Relaxed surfaces of Sb2CuS4Ag (Pmc21)

Miller indices refer to the conventional cell with roughly a = 3.8 Å, b = 15.1 Å, c = 6.1 Å. A slab's termination, or an adsorbate's site, needn't be the most stable one. Unless it was free, the lattice is the bulk crystal's, which may come from another functional.

A (112) slab (10 Ag, 10 Cu, 40 S and 20 Sb atoms), relaxed in r2SCAN+D4 with the first 32 atoms held:
80
Lattice="9.7714 0 0 2.9816 15.1916 0 0 0 27.2161" pbc="T T F"
Cu 5.439 1.469 11.431
Ag 6.937 9.043 11.436
S 9.873 5.238 11.457
S 8.901 14.445 11.687
Sb 5.398 4.793 11.906
S 1.034 1.3 12.012
Sb 7.015 12.724 12.12
S 4.988 10.498 12.293
S 12.299 13.147 12.692
Sb 10.284 10.782 12.858
Sb 8.919 2.802 12.956
S 3.641 6.317 13.018
S 4.432 2.223 13.369
Ag 8.841 6.514 13.447
S 8.527 8.99 13.442
Cu 10.325 14.091 13.435
Cu 2.458 1.095 13.784
S 6.892 4.865 13.811
Ag 3.955 8.669 13.789
S 5.919 14.071 14.04
Sb 2.416 4.42 14.26
S 7.823 0.926 14.366
Sb 4.033 12.351 14.473
S 2.006 10.125 14.646
S 9.318 12.773 15.045
Sb 7.302 10.409 15.211
Sb 5.937 2.428 15.31
S 10.431 5.943 15.371
S 1.45 1.849 15.723
Ag 5.859 6.14 15.8
S 5.545 8.616 15.796
Cu 7.343 13.717 15.789
Sb 1.478 5.086 7.426
S 9.451 6.701 8.01
S 8.507 13.729 8.059
Sb 6.73 11.739 8.372
S 4.513 9.926 8.616
S 0.689 2.953 8.692
S 3.26 5.516 8.953
S 11.958 14.672 9.096
Ag 4.589 7.615 9.344
Cu 6.995 14.943 9.256
Ag 9.898 8.569 9.506
Cu 8.788 1.571 9.648
S 4.153 1.876 9.561
Sb 8.295 5.024 9.627
S 8.206 10.525 9.803
Sb 10.142 13.19 9.787
S 5.633 13.343 10.121
Sb 3.445 11.089 10.438
Sb 2.354 3.105 10.6
S 6.573 6.678 10.639
Ag 2.15 6.74 10.918
S 7.407 2.579 11.041
Cu 3.092 14.656 11.141
S 11.54 9.263 11.2
Cu 9.229 0.799 16.128
Ag 11.202 8.197 16.146
S 3.921 4.415 16.171
S 2.945 13.776 16.316
S 4.802 0.572 16.652
Sb 8.977 4.111 16.698
Sb 10.867 12.048 16.893
S 8.744 9.835 17.192
S 6.251 12.469 17.35
Ag 3.339 6.312 17.444
Sb 2.934 2.14 17.67
Sb 4.261 9.907 17.652
Cu 4.594 13.906 17.783
Cu 6.525 0.017 17.922
S 7.314 5.39 17.853
S 8.109 1.57 17.972
Ag 7.464 7.761 18.091
S 2.59 8.321 18.403
S 0.837 3.952 18.644
S 9.813 13.21 18.758
Sb 7.696 11.373 18.974
S 1.842 0.356 19.221
S 5.897 9.422 19.359
Sb 9.704 1.893 19.751

A (112) slab (16 Ag, 16 Cu, 64 S and 32 Sb atoms), relaxed in r2SCAN+D4 with the first 31 atoms held:
128
Lattice="9.7714 0 0 2.9816 15.1916 0 0 0 34.2758" pbc="T T F"
S 9.318 12.773 15.045
Sb 7.302 10.409 15.211
Sb 5.937 2.428 15.31
S 10.431 5.943 15.371
S 1.45 1.849 15.723
Ag 5.859 6.14 15.8
S 5.545 8.616 15.796
Cu 7.343 13.717 15.789
Cu 9.247 0.721 16.137
Ag 10.745 8.295 16.142
S 3.91 4.491 16.164
S 2.938 13.697 16.394
Sb 9.206 4.046 16.613
S 4.842 0.553 16.719
Sb 10.823 11.977 16.826
S 8.796 9.751 16.999
S 6.336 12.399 17.398
Sb 4.32 10.035 17.564
Sb 2.956 2.054 17.663
S 7.45 5.569 17.724
S 8.24 1.475 18.076
S 2.564 8.242 18.149
Cu 4.362 13.343 18.142
Ag 2.878 5.767 18.153
Cu 6.266 0.347 18.49
S 0.929 4.117 18.517
Ag 7.763 7.922 18.496
S 9.728 13.324 18.747
Sb 6.225 3.672 18.966
S 1.86 0.179 19.072
Sb 7.842 11.603 19.179
Sb 1.352 5.083 7.403
S 9.347 6.719 8.013
S 8.539 13.769 8.123
Sb 6.792 11.789 8.393
S 4.49 9.97 8.583
S 0.619 2.968 8.712
S 3.184 5.531 8.868
S 11.987 14.699 9.139
Ag 4.452 7.648 9.265
Cu 7.032 14.972 9.38
Ag 9.892 8.554 9.528
S 4.134 1.922 9.551
Sb 8.16 5.036 9.61
Cu 8.737 1.58 9.724
S 8.215 10.525 9.838
Sb 10.194 13.189 9.823
S 5.717 13.31 10.185
Sb 3.436 11.137 10.39
Sb 2.318 3.146 10.584
S 6.42 6.675 10.6
Ag 2.083 6.724 10.859
S 7.365 2.591 11.108
S 11.57 9.283 11.193
Cu 3.087 14.695 11.199
Cu 5.345 1.362 11.404
S 9.737 5.355 11.412
Ag 6.886 8.996 11.422
S 8.959 14.389 11.734
Sb 5.286 4.81 11.93
S 1.087 1.335 12.014
S 4.998 10.541 12.238
Sb 7.08 12.572 12.173
S 12.277 13.172 12.73
Sb 10.284 10.77 12.839
Sb 8.936 2.89 12.977
S 3.547 6.348 12.982
S 4.444 2.18 13.375
S 8.514 9 13.44
Ag 8.802 6.531 13.477
Cu 10.345 14.129 13.508
Cu 2.481 1.061 13.808
S 6.85 4.877 13.795
Ag 4.008 8.691 13.752
S 5.978 14.016 13.954
Sb 2.396 4.42 14.272
S 7.858 0.981 14.369
Sb 4.015 12.326 14.464
S 2.02 10.142 14.641
S 5.815 9.363 19.347
S 3.346 11.971 19.722
Sb 9.755 1.696 20.005
Sb 11.105 9.628 19.987
S 4.449 5.162 20.08
S 5.262 1.138 20.397
Cu 11.146 12.93 20.486
Ag 9.72 5.363 20.576
S 9.306 7.853 20.619
Ag 4.761 7.507 20.82
Cu 6.294 15.164 20.82
S 7.707 3.783 20.882
S 6.726 12.936 21.058
S 11.645 14.985 21.341
Sb 3.138 3.298 21.353
Sb 4.85 11.193 21.51
S 2.833 8.916 21.731
S 10.197 11.597 22.111
Sb 8.044 9.371 22.235
Sb 6.812 1.293 22.309
S 1.478 4.801 22.545
Cu 8.223 12.571 22.741
S 2.344 0.762 22.756
S 6.326 7.559 22.87
Ag 6.879 5.063 22.992
Cu 3.302 14.892 23.108
S 4.775 3.312 23.184
Ag 2.123 7.098 23.343
S 3.785 12.677 23.319
S 8.645 14.63 23.64
Sb 9.785 2.876 23.817
Sb 11.732 10.997 24.044
S 9.529 8.793 24.209
S 7.102 11.352 24.355
Ag 4.224 5.224 24.451
Ag 9.058 6.483 24.575
Sb 3.845 1.048 24.692
Sb 5.021 8.84 24.697
Cu 5.442 12.784 24.772
Cu 10.358 14.134 24.927
S 8.999 0.458 25
S 8.246 4.304 25.025
S 3.445 7.185 25.504
S 1.71 2.782 25.707
S 10.718 12.184 25.845
Sb 8.364 10.159 26.065
S 5.723 14.403 26.222
S 6.593 8.445 26.489
Sb 0.843 0.708 26.803

A (021) slab (6 Ag, 6 Cu, 24 S and 12 Sb atoms), relaxed in r2SCAN+D4 with the first 18 atoms held:
48
Lattice="3.8167 0 0 0 19.338 0 0 0 28.1134" pbc="T T F"
S 1.908 8.124 11.448
S 0 5.066 11.933
Cu 1.908 3.764 11.994
Ag 0 13.424 12.015
S 0 19.127 12.293
Sb 1.908 16.805 13.097
S 0 11.21 13.167
Sb 0 6.981 13.484
S 0 15.234 13.826
S 1.908 2.583 13.946
Sb 0 0.918 14.484
Sb 1.908 10.176 14.557
S 1.908 6.115 15.004
S 1.908 18.029 15.187
Cu 1.908 3.963 15.763
Ag 0 13.655 15.758
S 1.908 11.972 16.181
S 0 8.915 16.666
S 0 1.216 7.189
Cu 1.908 0.233 7.743
S 0 15.225 7.715
S 0 7.069 8.243
Sb 1.908 13.252 8.22
Ag 0 9.419 8.299
Sb 0 3.009 8.753
S 0 11.608 9.115
S 1.908 17.981 9.24
Sb 1.908 6.299 9.818
Sb 0 16.322 9.866
S 1.908 2.284 10.315
S 1.908 14.191 10.485
Cu 1.908 0.099 11.015
Ag 0 9.88 11.057
Cu 1.908 7.606 16.723
Ag 0 17.384 16.805
S 0 3.544 17.031
Sb 1.908 1.352 17.821
S 0 15.084 17.863
Sb 0 10.86 18.227
S 1.908 6.101 18.487
S 0 19.137 18.636
Sb 0 4.483 19.351
Cu 1.908 8.013 19.351
Sb 1.908 14.269 19.372
S 1.908 10.075 19.799
S 1.908 2.556 19.894
Ag 0 17.383 20.289
S 1.908 15.912 21.039

A (130) slab (8 Ag, 8 Cu, 32 S and 16 Sb atoms), relaxed in r2SCAN+D4 with the first 32 atoms held:
64
Lattice="6.1002 0 0 0 18.8735 0 0 0 25.1443" pbc="T T F"
S 1.057 9.519 10.234
S 2.318 0.334 10.426
Cu 4.599 0.274 10.381
Ag 4.61 9.727 10.393
Sb 1.482 7.026 10.733
S 2.323 4.033 10.849
S 3.876 7.32 10.957
Sb 1.685 16.753 10.954
Sb 4.735 4.436 11.156
S 0.825 13.869 11.154
S 5.373 17.156 11.261
Sb 4.533 14.163 11.377
Cu 1.549 2.041 11.729
S 5.368 1.982 11.684
Ag 1.56 11.462 11.717
S 4.107 11.67 11.876
S 1.057 7.203 13.268
Ag 4.61 7.412 13.427
Cu 4.599 16.832 13.415
S 2.318 16.892 13.46
Sb 1.482 4.711 13.767
S 2.323 1.717 13.883
S 3.876 5.004 13.991
Sb 1.685 14.438 13.988
Sb 4.735 2.12 14.19
S 0.825 11.554 14.188
S 5.373 14.841 14.295
Sb 4.533 11.847 14.412
S 5.368 18.54 14.718
Ag 1.56 9.146 14.751
Cu 1.549 18.599 14.764
S 4.107 9.355 14.91
S 1.132 11.924 7.086
S 2.221 2.741 7.319
Sb 1.434 9.645 7.667
Sb 1.767 0.474 7.876
S 2.19 6.395 7.914
S 3.866 9.657 7.862
Cu 4.291 2.497 8.032
Ag 4.956 11.925 8.118
S 0.905 16.213 8.13
S 5.404 0.592 8.214
Sb 4.437 6.935 8.365
Sb 4.78 16.731 8.608
Cu 1.5 4.356 8.734
S 5.326 4.357 8.724
Ag 1.513 13.725 8.703
S 4.054 14.082 8.958
S 1.004 4.791 16.186
Ag 4.563 5.148 16.441
S 2.276 14.516 16.42
Cu 4.551 14.518 16.41
Sb 1.73 2.143 16.536
Sb 1.386 11.938 16.779
S 2.354 18.282 16.93
S 3.956 2.66 17.014
Ag 1.906 6.949 17.026
Cu 1.241 16.376 17.112
S 5.24 12.478 17.231
S 0.816 9.217 17.282
Sb 4.817 18.399 17.268
Sb 4.484 9.229 17.478
S 5.272 16.132 17.825
S 4.182 6.949 18.058
